Relaxed structures from a DFT study of these cases:
- an In vacancy near the interface of amorphous HfO2 on amorphous In3GaZn2O8
- an In vacancy with added 3 H near the interface of amorphous HfO2 on amorphous In3GaZn2O8

They can include metastable forms and reference structures, such as a clean host or a free molecule. Learned potentials proposed many of the starting structures, and made any amorphous part.

A periodic cell (Ga10H3Hf40In29O160Zn20), relaxed in r2SCAN:
262
Lattice="11 0 0 0 11 0 0 0 26.6804" pbc="T T T"
In 1.714 9.245 0.249
O 4.34 5.733 0.332
O 5.053 0.005 0.504
Ga 0.826 4.083 0.735
O 3.457 8.252 0.725
In 9.61 1.834 0.949
O 10.496 5.394 0.918
Zn 5.049 1.869 1.067
O 0.39 7.789 1.13
O 6.991 5.295 1.423
Zn 6.892 7.378 1.403
O 7.394 9.647 1.471
O 8.838 7.337 1.585
In 9.58 9.394 1.786
In 1.864 0.959 1.949
O 0.562 2.613 1.904
In 4.857 9.497 1.941
O 0.665 10.229 1.87
O 1.927 5.051 1.974
In 3.637 6.503 2.107
Zn 7.192 0.42 2.238
In 8.865 5.259 2.336
O 3.551 2.157 2.393
Zn 5.9 4.107 2.428
Ga 0.71 6.447 2.398
O 9.2 0.413 2.484
O 6.4 2.267 2.506
O 5.375 7.599 2.743
O 9.113 3.192 2.764
O 3.109 10.408 2.887
Zn 3.003 3.788 3.272
O 2.088 7.335 3.297
O 4.58 5.004 3.45
O 5.77 10.705 3.526
In 1.494 9.258 3.637
O 10.493 5.909 3.668
Zn 4.221 0.845 3.796
O 10.231 9.093 3.873
Zn 7.724 2.397 3.964
In 10.953 3.387 3.967
O 0.655 1.292 4.246
O 7.879 5.617 4.231
In 9.922 0.13 4.516
In 5.774 6.566 4.623
In 9.228 7.373 4.668
O 1.819 3.927 4.761
O 7.272 8.092 4.874
O 7.986 0.678 4.981
In 6.629 9.944 5.312
O 3.468 1.368 5.443
O 3.822 6.907 5.583
O 7.05 3.069 5.673
O 9.773 3.663 5.65
O 1.822 9.376 5.675
Ga 8.069 4.646 5.851
In 2.55 5.306 6.132
In 1.51 1.242 6.205
O 6.289 5.489 6.326
O 4.704 9.73 6.269
Ga 3.321 8.484 6.368
O 10.649 0.095 6.515
O 9.908 7.96 6.536
Ga 4.219 0.426 6.842
Zn 5.476 3.556 6.755
Zn 0.32 9.214 6.931
In 7.578 1.419 7.018
O 7.389 10.343 7.227
O 3.754 4.133 7.322
O 8.795 5.363 7.434
O 5.506 1.549 7.451
O 1.009 5.54 7.457
In 10.546 4.01 7.658
O 2.724 0.369 7.901
O 0.858 2.305 7.946
Ga 9.145 7.107 7.941
O 9.046 2.331 8.117
Zn 6.413 6.096 8.109
O 2.751 8.1 8.062
In 10.319 0.605 8.569
O 6.36 3.983 8.673
O 7.536 7.611 8.733
O 0.489 9.796 8.809
Zn 1.465 6.854 8.918
In 7.04 9.72 9.15
Zn 2.194 1.903 9.33
In 4.331 4.551 9.266
O 10.424 7.057 9.276
In 2.623 9.717 9.392
Zn 5.326 1.273 9.467
O 7.202 1.051 9.685
In 8.014 3.422 9.74
H 1.797 4.601 9.664
O 5.251 6.341 9.664
O 9.089 10.065 9.749
O 10.052 4.287 9.794
O 4.761 10.334 9.76
O 4.019 2.573 9.997
O 2.379 5.313 9.981
Ga 10.533 8.82 10.253
O 10.426 1.269 10.517
O 1.437 8.114 10.595
O 2.271 0.382 10.744
Ga 9.758 5.964 10.787
In 6.79 7.04 10.95
O 7.96 5.3 11.139
In 8.514 0.605 11.246
O 1.69 2.98 11.236
O 6.623 9.109 11.166
O 9.15 7.695 11.312
In 10.607 3.088 11.623
H 4.73 3.881 11.595
O 8.458 2.735 11.727
Ga 5.139 10.087 11.683
H 2.829 10.267 11.731
Zn 0.665 0.396 11.845
In 3.468 1.821 11.971
In 2.056 4.868 12.113
O 10.891 5.265 12.143
O 10.883 9.652 12.067
O 3.321 9.535 12.192
O 5.388 0.909 12.255
O 4.119 4.083 12.317
O 5.486 6.861 12.633
In 1.483 8.267 12.722
Zn 8.077 4.28 12.906
In 9.195 8.801 13.087
O 8.129 10.754 13.053
O 10.792 1.545 13.154
Ga 5.08 5.313 13.41
O 2.378 6.456 13.421
O 2.573 0.98 13.621
O 5.33 9.862 13.724
O 6.417 4.136 13.802
O 10.773 7.515 13.845
O 1.244 3.91 13.934
Zn 5.964 8.067 14.078
O 7.825 7.85 14.214
Hf 6.401 0.451 14.257
Zn 3.393 10.29 14.309
O 9.268 4.639 14.387
Hf 0.081 5.636 14.4
Zn 9.763 0.723 14.662
Hf 1.169 2.043 14.719
O 2.207 8.725 14.772
O 5.209 1.948 15.103
O 4.343 5.319 15.091
O 8.094 0.427 15.434
O 0.462 10.962 15.388
Hf 3.121 6.993 15.453
Zn 8.365 6.747 15.607
O 10.413 2.437 15.677
O 4.896 8.002 15.709
Hf 5.847 3.887 15.79
O 1.527 5.841 15.961
O 2.457 2.398 16.241
O 5.868 10.791 16.213
O 10.049 5.974 16.27
O 3.118 10.729 16.272
O 7.508 2.805 16.379
Hf 9.265 3.904 16.416
O 7.008 5.448 16.37
Hf 1.359 9.752 16.643
Hf 4.337 1.214 16.852
O 7.635 7.938 17.098
Hf 5.817 8.954 17.232
Hf 7.796 0.924 17.35
O 4.678 3.412 17.354
O 2.524 7.822 17.367
O 10.809 8.301 17.392
O 0.122 4.104 17.623
Hf 0.646 6.433 17.72
O 9.49 10.684 17.675
Hf 2.005 3.329 17.929
O 8.63 4.653 18.223
O 5.943 1.288 18.334
O 9.232 2.068 18.291
Hf 7.086 6.032 18.348
O 5.304 7.399 18.45
Hf 9.046 8.816 18.352
O 4.487 9.917 18.548
O 1.3 10.677 18.475
O 7.235 10.043 18.55
O 3.359 1.893 18.68
O 2.187 5.172 18.772
O 0.893 2.136 19.145
Hf 10.489 0.559 19.244
O 5.981 4.826 19.346
Hf 5.234 3.011 19.443
Hf 10.037 3.67 19.448
Hf 3.583 8.15 19.358
O 10.67 5.864 19.535
O 8.351 7.187 19.508
O 1.457 7.707 19.759
O 10.005 9.487 20.021
Hf 2.505 0.663 20.081
Hf 5.912 10.724 20.059
O 6.816 2.441 20.517
O 4.513 1.049 20.736
O 9.824 1.93 20.731
O 8.707 4.499 20.749
Hf 1.517 5.771 20.673
O 3.612 6.608 20.684
O 2.722 9.692 20.737
O 5.112 9.066 20.942
O 0.648 0.174 21.015
O 4.274 3.702 21.14
O 0.476 3.988 21.061
Hf 9.287 6.345 21.157
Hf 0.701 9.07 21.206
O 7.35 10.697 21.404
O 2.298 1.923 21.712
O 0.089 6.974 21.915
Hf 7.476 3.483 22.003
Hf 0.321 2.136 22.083
O 8.022 7.619 22.101
Hf 4.392 5.496 22.216
O 6.403 5.209 22.385
Hf 4.139 2.153 22.646
O 2.256 5.631 22.56
Hf 3.907 9.13 22.585
Hf 8.202 9.534 22.667
O 1.958 8.558 22.832
O 10.215 9.404 22.809
O 4.18 0.03 23.115
O 8.842 5.372 23.101
O 6.176 2.364 23.266
O 8.881 2.612 23.29
O 4.801 7.366 23.292
O 4.029 4.055 23.626
O 0.603 0.666 23.731
O 0.428 3.246 23.818
Hf 7.243 6.596 23.805
Hf 1.337 6.867 23.835
O 7.26 8.657 24.268
O 8.604 10.923 24.266
Hf 9.719 4.197 24.541
O 3.204 1.84 24.557
Hf 7.51 1.71 24.686
Hf 10.496 10.252 24.696
O 6.121 0.188 24.917
O 10.916 5.904 24.916
O 3.728 9.196 24.866
O 5.745 5.783 25
O 2.787 6.298 25.068
Hf 4.114 0.118 25.25
O 0.567 8.5 25.243
Hf 1.166 1.895 25.268
O 8.05 3.505 25.513
O 8.379 6.284 25.507
Hf 3.859 4.308 25.595
Hf 4.471 7.374 25.587
Hf 7.265 9.89 26.068
O 10.825 0.579 26.203
O 10.595 3.13 26.2
O 9.276 9.153 26.223
O 5.297 3.139 26.344
O 2.169 3.501 26.289
Zn 6.759 4.69 26.297
Hf 10.014 7.113 26.357
O 2.369 0.307 26.497
O 6.023 8.289 26.555
O 7.907 0.959 26.654

A periodic cell (Ga10H3Hf40In29O160Zn20), relaxed in r2SCAN:
262
Lattice="11 0 0 0 11 0 0 0 26.6804" pbc="T T T"
O 4.35 5.727 0.324
In 1.72 9.241 0.251
O 5.051 10.995 0.516
Ga 0.837 4.067 0.734
O 3.463 8.248 0.731
In 9.623 1.823 0.948
O 10.508 5.38 0.915
Zn 5.035 1.86 1.065
O 0.405 7.774 1.129
O 7.003 5.298 1.417
Zn 6.911 7.388 1.402
O 7.415 9.626 1.465
O 8.858 7.328 1.601
In 9.602 9.382 1.793
O 0.565 2.603 1.91
O 0.688 10.202 1.895
In 1.861 0.941 1.994
O 1.939 5.034 1.974
In 4.852 9.491 1.953
In 3.646 6.492 2.096
Zn 7.201 0.419 2.187
In 8.876 5.242 2.326
O 3.552 2.138 2.402
Zn 5.902 4.097 2.39
Ga 0.724 6.432 2.393
O 9.216 0.399 2.482
O 6.4 2.259 2.5
O 5.382 7.59 2.738
O 9.114 3.176 2.776
O 3.116 10.387 2.949
Zn 3.014 3.776 3.276
O 2.104 7.306 3.309
O 4.59 4.991 3.432
O 5.795 10.706 3.509
O 10.512 5.889 3.666
In 1.514 9.223 3.685
Zn 4.252 0.844 3.808
O 10.265 9.09 3.896
Zn 7.706 2.376 3.964
In 10.955 3.389 3.968
O 0.693 1.287 4.248
O 7.907 5.598 4.223
In 9.948 0.142 4.51
In 5.804 6.536 4.591
In 9.24 7.357 4.654
O 1.825 3.902 4.767
O 7.283 8.079 4.846
O 8.01 0.669 4.984
In 6.666 9.939 5.288
O 3.496 1.386 5.446
O 3.874 6.885 5.608
O 7.069 3.05 5.69
O 9.814 3.668 5.677
Ga 8.098 4.621 5.843
O 1.833 9.199 5.757
In 2.536 5.311 6.114
In 1.539 1.318 6.226
O 4.735 9.756 6.239
O 6.311 5.455 6.286
Ga 3.416 8.473 6.357
O 10.682 0.125 6.512
O 9.861 7.976 6.528
Zn 5.485 3.564 6.788
Ga 4.233 0.443 6.854
Zn 0.259 9.228 6.911
In 7.589 1.404 7.027
O 7.391 10.335 7.22
O 3.742 4.135 7.285
O 8.789 5.363 7.433
O 1.003 5.631 7.429
O 5.516 1.569 7.475
In 10.567 4.058 7.701
O 2.71 0.327 7.853
Ga 9.146 7.105 7.943
O 0.862 2.34 7.971
Zn 6.416 6.116 8.041
O 9.03 2.348 8.134
O 3.122 8.039 8.202
In 10.345 0.632 8.574
H 3.9 7.57 8.647
O 6.284 4.102 8.745
O 7.54 7.615 8.731
O 0.511 9.779 8.775
Zn 1.426 6.666 9.108
In 4.195 4.642 9.247
In 7.068 9.745 9.158
O 10.419 7.052 9.274
O 5.101 6.572 9.411
In 2.587 9.804 9.425
Zn 5.29 1.303 9.495
Zn 2.104 2.104 9.462
O 7.172 1.032 9.687
In 7.973 3.468 9.728
O 9.116 10.099 9.733
O 9.988 4.321 9.803
O 4.722 10.357 9.768
O 4.007 2.619 10.023
O 2.499 5.43 10.094
Ga 10.535 8.833 10.258
O 10.421 1.306 10.521
O 1.426 8.161 10.58
O 2.247 0.433 10.757
Ga 9.7 6.003 10.797
In 6.638 7.043 10.853
O 7.881 5.371 11.127
O 6.589 9.099 11.144
In 8.515 0.65 11.244
O 1.65 2.955 11.289
O 9.185 7.751 11.292
H 4.598 3.885 11.547
In 10.575 3.129 11.645
O 8.422 2.781 11.71
Ga 5.12 10.102 11.677
H 2.802 10.297 11.76
Zn 0.653 0.437 11.876
In 3.465 1.84 12.005
In 2.031 4.914 12.016
O 10.841 5.293 12.14
O 10.882 9.687 12.081
O 3.295 9.552 12.194
O 5.377 0.913 12.259
O 4.074 4.046 12.347
O 5.395 6.837 12.573
In 1.455 8.288 12.73
Zn 8.059 4.335 12.896
O 8.085 10.755 13.021
In 9.167 8.817 13.077
O 10.742 1.569 13.17
Ga 5.045 5.289 13.392
O 2.29 6.457 13.449
O 2.546 0.978 13.631
O 5.316 9.853 13.711
O 6.409 4.152 13.796
O 1.222 3.926 13.907
O 10.74 7.547 13.859
Zn 5.928 8.04 14.029
Hf 6.392 0.441 14.245
O 7.787 7.82 14.168
Zn 3.382 10.294 14.318
O 9.264 4.654 14.376
Hf 0.09 5.657 14.383
Zn 9.766 0.734 14.698
Hf 1.157 2.081 14.705
O 2.196 8.735 14.784
O 5.206 1.95 15.09
O 4.334 5.322 15.083
O 8.089 0.405 15.425
Hf 3.104 6.987 15.445
O 0.457 10.972 15.396
Zn 8.362 6.754 15.58
O 10.409 2.448 15.693
O 4.888 7.996 15.687
Hf 5.849 3.888 15.778
O 1.524 5.829 15.972
O 2.451 2.412 16.23
O 5.856 10.789 16.203
O 10.046 5.983 16.264
O 3.113 10.736 16.281
O 7.51 2.798 16.365
Hf 9.257 3.922 16.405
O 7.019 5.44 16.362
Hf 1.351 9.756 16.638
Hf 4.334 1.222 16.841
O 7.634 7.937 17.081
Hf 5.81 8.945 17.21
Hf 7.792 0.919 17.342
O 4.687 3.409 17.347
O 2.524 7.813 17.369
O 10.808 8.3 17.392
O 0.11 4.106 17.627
Hf 0.639 6.43 17.72
O 9.489 10.679 17.67
Hf 1.991 3.326 17.925
O 8.625 4.645 18.222
O 5.94 1.282 18.327
O 9.216 2.054 18.306
Hf 7.083 6.028 18.339
Hf 9.041 8.812 18.344
O 5.303 7.388 18.432
O 4.488 9.901 18.544
O 7.23 10.037 18.537
O 1.296 10.672 18.48
O 3.354 1.895 18.674
O 2.183 5.163 18.774
O 0.882 2.131 19.141
Hf 10.482 0.551 19.247
O 5.981 4.822 19.344
Hf 3.58 8.137 19.343
Hf 5.233 3.007 19.436
Hf 10.031 3.659 19.446
O 10.666 5.857 19.538
O 8.348 7.181 19.5
O 1.454 7.698 19.758
O 10 9.479 20.019
Hf 5.91 10.711 20.049
Hf 2.503 0.654 20.072
O 6.812 2.434 20.517
O 4.512 1.036 20.73
O 9.823 1.922 20.739
Hf 1.515 5.762 20.671
O 3.613 6.599 20.679
O 2.724 9.682 20.73
O 8.707 4.491 20.752
O 5.117 9.056 20.941
O 0.649 0.166 21.015
O 4.276 3.691 21.137
O 0.476 3.979 21.061
Hf 9.287 6.338 21.15
Hf 0.702 9.062 21.2
O 7.353 10.687 21.394
O 2.302 1.912 21.709
O 0.089 6.966 21.916
Hf 7.478 3.472 22.003
Hf 0.326 2.128 22.082
O 8.023 7.612 22.097
Hf 4.395 5.486 22.208
O 6.407 5.199 22.383
Hf 4.142 2.139 22.641
O 2.26 5.622 22.558
Hf 3.909 9.122 22.576
Hf 8.205 9.528 22.66
O 1.958 8.55 22.827
O 10.216 9.398 22.807
O 4.19 0.018 23.116
O 8.847 5.363 23.105
O 6.18 2.353 23.272
O 8.881 2.602 23.296
O 4.8 7.359 23.29
O 4.034 4.043 23.621
O 0.609 0.654 23.735
O 0.434 3.232 23.821
Hf 7.251 6.586 23.801
Hf 1.342 6.859 23.83
O 7.267 8.648 24.264
O 8.605 10.913 24.271
Hf 9.727 4.184 24.539
O 3.21 1.826 24.557
Hf 7.512 1.702 24.692
Hf 10.501 10.239 24.693
O 6.125 0.179 24.93
O 10.922 5.894 24.913
O 3.724 9.187 24.868
O 5.751 5.775 24.992
O 2.792 6.288 25.067
O 0.575 8.489 25.244
Hf 4.118 0.105 25.253
Hf 1.175 1.878 25.273
O 8.061 3.493 25.524
O 8.384 6.281 25.512
Hf 3.864 4.301 25.588
Hf 4.477 7.367 25.58
Hf 7.278 9.87 26.062
O 10.834 0.559 26.209
O 10.605 3.114 26.201
O 9.287 9.137 26.223
O 2.178 3.491 26.286
Zn 6.772 4.693 26.289
O 5.303 3.138 26.353
Hf 10.027 7.102 26.354
O 2.377 0.301 26.512
O 6.029 8.28 26.549
O 7.91 0.947 26.669

A periodic cell (Ga10H3Hf40In29O160Zn20, charge +2), relaxed in HSE06:
262
Lattice="11 0 0 0 11 0 0 0 26.6804" pbc="T T T"
O 4.322 5.776 0.323
In 1.702 9.227 0.251
O 5.028 0.022 0.528
O 3.46 8.279 0.72
Ga 0.817 4.054 0.75
O 10.503 5.385 0.934
In 9.648 1.798 0.951
Zn 5.037 1.878 1.078
O 0.39 7.782 1.122
O 7.017 5.307 1.417
Zn 6.896 7.394 1.402
O 7.428 9.645 1.452
O 8.85 7.342 1.583
In 9.592 9.39 1.796
In 1.897 0.931 1.885
O 0.569 2.566 1.908
In 4.837 9.505 1.943
O 0.677 10.212 1.894
O 1.916 5.032 1.986
In 3.643 6.513 2.102
Zn 7.198 0.428 2.184
In 8.87 5.261 2.346
O 3.534 2.15 2.397
Zn 5.896 4.11 2.366
Ga 0.707 6.437 2.388
O 9.211 0.407 2.497
O 6.403 2.268 2.526
O 9.136 3.206 2.813
O 5.373 7.616 2.75
O 3.099 10.409 2.92
Zn 2.992 3.799 3.26
O 2.095 7.334 3.257
O 4.588 5.005 3.418
O 5.781 10.704 3.514
O 10.483 5.943 3.672
In 1.512 9.234 3.654
Zn 4.232 0.86 3.777
O 10.238 9.104 3.91
Zn 7.712 2.383 3.982
In 10.947 3.393 3.992
O 7.879 5.619 4.247
O 0.6 1.338 4.341
In 9.935 0.126 4.531
In 5.781 6.536 4.605
In 9.235 7.38 4.685
O 1.829 3.886 4.792
O 7.272 8.062 4.91
O 8.013 0.657 5.009
In 6.623 9.919 5.268
O 3.492 1.382 5.441
O 3.841 6.824 5.594
O 7.051 3.044 5.736
O 9.754 3.719 5.677
O 1.81 9.186 5.706
Ga 8.043 4.637 5.845
In 1.552 1.302 6.213
In 2.602 5.219 6.174
O 4.703 9.683 6.235
O 6.272 5.445 6.326
Ga 3.351 8.398 6.373
O 10.712 0.08 6.581
O 9.867 7.958 6.59
Ga 4.22 0.382 6.798
Zn 5.434 3.549 6.822
Zn 0.309 9.198 6.94
In 7.594 1.381 7.012
O 7.326 10.323 7.206
O 0.941 5.574 7.326
O 5.504 1.527 7.426
O 3.769 4.166 7.505
O 8.721 5.367 7.506
In 10.511 4.049 7.63
O 2.686 0.235 7.782
O 0.862 2.39 7.924
Ga 9.177 7.087 7.995
Zn 6.521 6.025 8.098
O 2.962 7.967 8.147
O 9.036 2.286 8.166
In 10.471 0.671 8.569
O 7.552 7.583 8.833
O 6.318 4.114 8.872
Zn 1.574 6.589 8.878
O 0.53 9.688 8.927
In 6.975 9.764 9.115
H 4.49 7.151 9.16
In 2.675 9.732 9.249
Zn 5.26 1.269 9.388
Zn 2.019 2.935 9.358
O 10.503 7.092 9.362
In 4.351 4.49 9.566
O 5.133 6.532 9.56
O 7.135 1.04 9.705
In 8.046 3.453 9.737
O 9.028 10.115 9.679
O 4.773 10.289 9.704
O 10.059 4.265 9.786
O 3.885 2.428 9.938
O 2.345 5.057 9.893
Ga 10.309 8.864 10.187
O 10.548 1.187 10.553
O 2.075 7.801 10.705
Ga 9.776 5.912 10.781
H 2.946 7.401 10.799
In 6.902 7.106 10.995
In 8.573 0.686 11.144
O 7.965 5.301 11.127
O 2.493 10.793 11.148
O 6.566 9.174 11.179
O 1.655 2.816 11.313
O 9.071 7.682 11.306
Ga 5.056 10.207 11.639
O 8.52 2.723 11.705
In 10.632 3.041 11.758
Zn 0.745 0.329 11.924
O 10.983 9.46 11.905
In 3.647 2.08 12.023
O 4.094 4.212 11.98
In 2.06 4.858 11.98
O 3.171 9.873 12.043
O 10.898 5.253 12.122
H 7.413 9.868 12.163
O 5.44 0.96 12.256
O 5.518 6.82 12.546
O 8.008 10.466 12.75
In 1.547 8.251 12.765
Zn 8.054 4.266 12.912
In 9.334 8.661 13.131
O 10.761 1.407 13.192
Ga 5.031 5.2 13.206
O 2.317 6.393 13.407
O 2.656 1.108 13.56
O 5.242 9.861 13.632
O 6.37 4.054 13.713
O 1.203 3.847 13.849
O 10.854 7.502 13.868
Zn 5.931 8.043 14.02
O 7.823 7.845 14.159
Hf 6.301 0.481 14.261
O 9.311 4.577 14.339
Zn 3.347 10.403 14.317
Hf 0.137 5.576 14.381
Hf 1.22 2.022 14.708
O 2.338 8.725 14.661
Zn 9.867 0.689 14.892
O 4.378 5.318 14.953
O 5.155 1.94 15.069
O 8.073 0.422 15.237
Hf 3.147 6.954 15.4
O 0.571 10.902 15.351
Zn 8.352 6.752 15.596
O 10.471 2.42 15.701
Hf 5.84 3.915 15.726
O 4.919 7.973 15.671
O 1.557 5.789 15.936
O 2.467 2.417 16.232
O 10.061 5.954 16.204
O 5.875 10.806 16.18
O 7.51 2.773 16.277
O 7.015 5.432 16.329
O 3.136 10.744 16.274
Hf 9.261 3.887 16.396
Hf 1.421 9.709 16.709
Hf 4.334 1.248 16.873
O 7.63 7.929 17.069
Hf 5.801 8.938 17.212
Hf 7.773 0.913 17.269
O 4.731 3.394 17.307
O 2.487 7.838 17.268
O 10.799 8.291 17.372
O 0.099 4.112 17.608
O 9.466 10.694 17.591
Hf 0.64 6.418 17.686
Hf 1.969 3.335 17.92
O 9.189 2.063 18.245
O 8.624 4.655 18.174
O 5.962 1.29 18.313
Hf 7.09 6.031 18.328
Hf 9.038 8.822 18.327
O 5.304 7.401 18.423
O 4.493 9.912 18.518
O 7.224 10.043 18.496
O 1.29 10.678 18.458
O 3.359 1.93 18.674
O 2.169 5.175 18.736
O 0.874 2.128 19.109
Hf 10.462 0.569 19.215
O 5.976 4.835 19.311
Hf 5.249 3.024 19.447
Hf 10.014 3.674 19.433
Hf 3.629 8.156 19.425
O 10.671 5.88 19.504
O 8.35 7.195 19.48
O 1.5 7.722 19.741
O 10.011 9.52 19.965
Hf 5.894 10.715 20.028
Hf 2.491 0.692 20.084
O 6.81 2.454 20.521
O 4.504 1.037 20.714
O 9.815 1.94 20.689
O 8.679 4.512 20.707
Hf 1.515 5.783 20.654
O 3.617 6.569 20.669
O 2.705 9.725 20.737
O 5.058 9.039 20.898
O 0.629 0.195 20.982
O 0.459 3.993 21.023
O 4.298 3.696 21.149
Hf 9.288 6.344 21.138
Hf 0.7 9.085 21.186
O 7.317 10.637 21.374
O 2.291 1.933 21.708
O 0.096 6.985 21.875
Hf 7.479 3.496 22.01
Hf 0.303 2.145 22.07
O 8.036 7.61 22.093
Hf 4.383 5.492 22.241
O 6.399 5.212 22.393
O 2.244 5.63 22.542
Hf 3.891 9.143 22.6
Hf 4.147 2.152 22.65
Hf 8.201 9.524 22.66
O 1.952 8.562 22.811
O 10.215 9.409 22.78
O 4.205 0.038 23.116
O 8.846 5.35 23.068
O 6.188 2.359 23.265
O 8.891 2.608 23.274
O 4.785 7.378 23.271
O 4.028 4.044 23.638
O 0.59 0.675 23.707
O 0.419 3.247 23.808
Hf 7.257 6.583 23.796
Hf 1.338 6.868 23.825
O 7.276 8.639 24.259
O 8.609 10.903 24.256
Hf 9.713 4.207 24.545
O 3.204 1.823 24.559
Hf 7.53 1.697 24.674
Hf 10.511 10.246 24.678
O 3.732 9.203 24.841
O 6.134 0.191 24.946
O 10.924 5.908 24.909
O 5.747 5.809 24.996
O 2.799 6.305 25.043
Hf 1.163 1.904 25.242
O 0.583 8.501 25.233
Hf 4.123 0.115 25.256
O 8.032 3.501 25.477
O 8.407 6.244 25.482
Hf 3.836 4.34 25.605
Hf 4.479 7.393 25.584
Hf 7.299 9.876 26.056
O 10.843 0.57 26.181
O 10.584 3.121 26.202
O 9.3 9.14 26.212
O 2.155 3.502 26.283
Zn 6.766 4.699 26.285
O 5.264 3.21 26.419
Hf 10.018 7.107 26.36
O 2.367 0.279 26.493
O 6.03 8.308 26.547
O 7.939 0.96 26.652
